Relaxed structures: P4/mmm TiAlN2(110) [rock salt (100)] on F-43m CdSe(110)

3 cells of TiAlN2(110) on 2 of CdSe(110), with [001] along [1-10]; the film is strained by +2.7% and −1.5% in the plane and −0.1% along its normal. The learned potential PET-MAD placed the film on the substrate, for up to three pairs of terminations. DFT then relaxed up to 6 Å on each side of the interface, with the rest of the substrate held and the rest of the film rigid, and the same atoms of each slab alone.

The interface (18 Al, 22 Cd, 36 N, 22 Se and 18 Ti atoms), relaxed in r2SCAN+rVV10:
116
Lattice="4.3211 0 0 0 12.2218 0 0 0 48" pbc="T T F"
Se 2.166 1.693 6.528
Se 2.166 7.804 6.528
Cd 0.005 0.479 7.26
Cd 0.005 6.59 7.26
Cd 2.165 3.071 8.753
Cd 2.165 9.182 8.753
Se 0.004 4.598 8.922
Se 0.004 10.708 8.922
Se 2.165 1.574 10.99
Se 2.165 7.685 10.99
Cd 0.005 0.041 11.079
Cd 0.005 6.152 11.079
Cd 2.161 3.056 13.185
Se 0 4.583 13.185
Cd 2.161 9.166 13.185
Se 0 10.694 13.185
Cd 0 0 15.345
Se 2.161 1.528 15.345
Cd 0 6.111 15.345
Se 2.161 7.639 15.345
Cd 2.161 3.056 17.506
Se 0 4.583 17.506
Cd 2.161 9.166 17.506
Se 0 10.694 17.506
Cd 0 0 19.666
Se 2.161 1.528 19.666
Cd 0 6.111 19.666
Se 2.161 7.639 19.666
Cd 2.161 3.056 21.827
Se 0 4.583 21.827
Cd 2.161 9.166 21.827
Se 0 10.694 21.827
Cd 0.01 0.225 23.843
Se 2.172 7.51 23.929
Cd 0.011 5.99 24.049
Se 2.171 1.73 24.109
Cd 2.185 9.295 25.839
Se 0.024 10.718 25.803
Se 0.018 4.672 26.393
Cd 2.178 3.065 26.479
Cd 0.029 6.737 27.992
Se 2.2 1.112 28.247
Se 2.19 8.238 28.314
Cd 0.04 11.652 28.267
Al 2.199 0.947 30.721
Al 2.2 9.038 30.829
N 0.039 0.938 30.984
N 0.04 4.986 30.95
N 0.038 9.034 30.961
Ti 0.039 2.947 31.142
Ti 0.037 11.071 31.069
N 2.2 11.079 31.097
N 2.2 2.986 31.157
Al 2.2 4.988 31.172
Ti 0.04 7.033 31.171
N 2.2 6.992 31.205
Ti 0.04 0.888 33.084
N 0.039 2.94 33.11
Al 2.2 2.896 33.113
Ti 0.04 4.988 33.139
N 0.039 7.026 33.127
Al 2.2 7.066 33.141
Ti 0.04 9.077 33.114
N 0.04 11.1 33.092
Al 2.2 11.105 33.054
N 2.2 0.899 33.197
N 2.2 4.98 33.183
N 2.2 9.073 33.187
N 0.04 0.911 35.2
Al 2.2 0.898 35.18
Ti 0.04 2.945 35.158
N 2.2 2.949 35.205
N 0.04 4.983 35.207
Al 2.2 4.98 35.185
Ti 0.04 7.028 35.163
N 2.2 7.022 35.207
N 0.04 9.062 35.206
Al 2.2 9.078 35.183
Ti 0.04 11.096 35.161
N 2.2 11.095 35.211
N 0.035 2.949 37.242
Al 2.205 2.948 37.244
N 0.035 7.023 37.242
Al 2.205 7.022 37.244
N 0.035 11.097 37.242
Al 2.205 11.096 37.244
Ti 0.041 0.912 37.267
N 2.2 0.91 37.254
Ti 0.041 4.986 37.267
N 2.2 4.984 37.254
Ti 0.041 9.06 37.267
N 2.2 9.058 37.254
N 0.035 0.911 39.328
Al 2.201 0.911 39.294
Ti 0.041 2.947 39.275
N 2.2 2.946 39.273
N 0.035 4.984 39.328
Al 2.201 4.985 39.294
Ti 0.041 7.021 39.275
N 2.2 7.02 39.273
N 0.035 9.058 39.328
Al 2.201 9.059 39.294
Ti 0.041 11.095 39.275
N 2.2 11.094 39.273
Ti 0.04 0.91 41.281
N 2.197 0.911 41.297
Al 2.203 2.949 41.273
Ti 0.04 4.984 41.281
N 2.197 4.985 41.297
Al 2.203 7.023 41.273
Ti 0.04 9.058 41.281
N 2.197 9.058 41.297
Al 2.203 11.097 41.273
N 0.034 2.948 41.495
N 0.034 7.022 41.495
N 0.034 11.096 41.495

The strained slab of P4/mmm TiAlN2(110) [rock salt (100)] alone (18 Al, 36 N and 18 Ti atoms), relaxed in r2SCAN+rVV10:
72
Lattice="4.3211 0 0 0 12.2218 0 0 0 24" pbc="T T F"
N 0.043 0.917 6.696
N 0.045 4.991 6.696
N 0.043 9.065 6.696
Al 2.211 0.917 6.924
Ti 0.046 2.954 6.925
N 2.206 2.954 6.914
Al 2.209 4.991 6.924
Ti 0.046 7.028 6.925
N 2.206 7.028 6.914
Al 2.211 9.065 6.924
Ti 0.046 11.102 6.925
N 2.206 11.102 6.914
Ti 0.047 0.917 8.894
N 2.207 0.917 8.928
N 0.047 2.954 8.881
Al 2.207 2.954 8.91
Ti 0.047 4.991 8.894
N 2.207 4.991 8.928
N 0.047 7.028 8.881
Al 2.206 7.028 8.91
Ti 0.047 9.065 8.894
N 2.207 9.065 8.928
N 0.047 11.102 8.881
Al 2.206 11.102 8.91
Ti 0.047 2.954 10.914
Ti 0.047 7.028 10.915
Ti 0.047 11.102 10.914
N 0.046 0.917 10.971
Al 2.207 0.917 10.97
N 2.207 2.954 10.961
N 0.046 4.991 10.971
Al 2.207 4.991 10.97
N 2.207 7.028 10.961
N 0.046 9.065 10.971
Al 2.207 9.065 10.97
N 2.207 11.102 10.961
Ti 0.048 0.917 13.036
N 2.207 0.916 13.023
N 0.042 2.955 13.011
Al 2.212 2.954 13.013
Ti 0.048 4.991 13.036
N 2.207 4.99 13.023
N 0.042 7.029 13.011
Al 2.212 7.028 13.013
Ti 0.048 9.065 13.036
N 2.207 9.064 13.023
N 0.042 11.103 13.011
Al 2.212 11.102 13.013
Ti 0.048 2.953 15.044
N 2.207 2.952 15.042
Ti 0.048 7.027 15.044
N 2.207 7.026 15.042
Ti 0.048 11.101 15.044
N 2.207 11.1 15.042
N 0.042 0.916 15.097
Al 2.208 0.916 15.063
N 0.042 4.99 15.097
Al 2.208 4.99 15.063
N 0.042 9.064 15.097
Al 2.208 9.064 15.063
Ti 0.046 0.916 17.05
Al 2.21 2.955 17.042
Ti 0.046 4.99 17.05
Al 2.21 7.029 17.042
Ti 0.046 9.064 17.05
Al 2.21 11.103 17.042
N 2.204 0.916 17.066
N 2.204 4.99 17.066
N 2.204 9.064 17.066
N 0.04 2.954 17.264
N 0.04 7.028 17.264
N 0.04 11.102 17.264
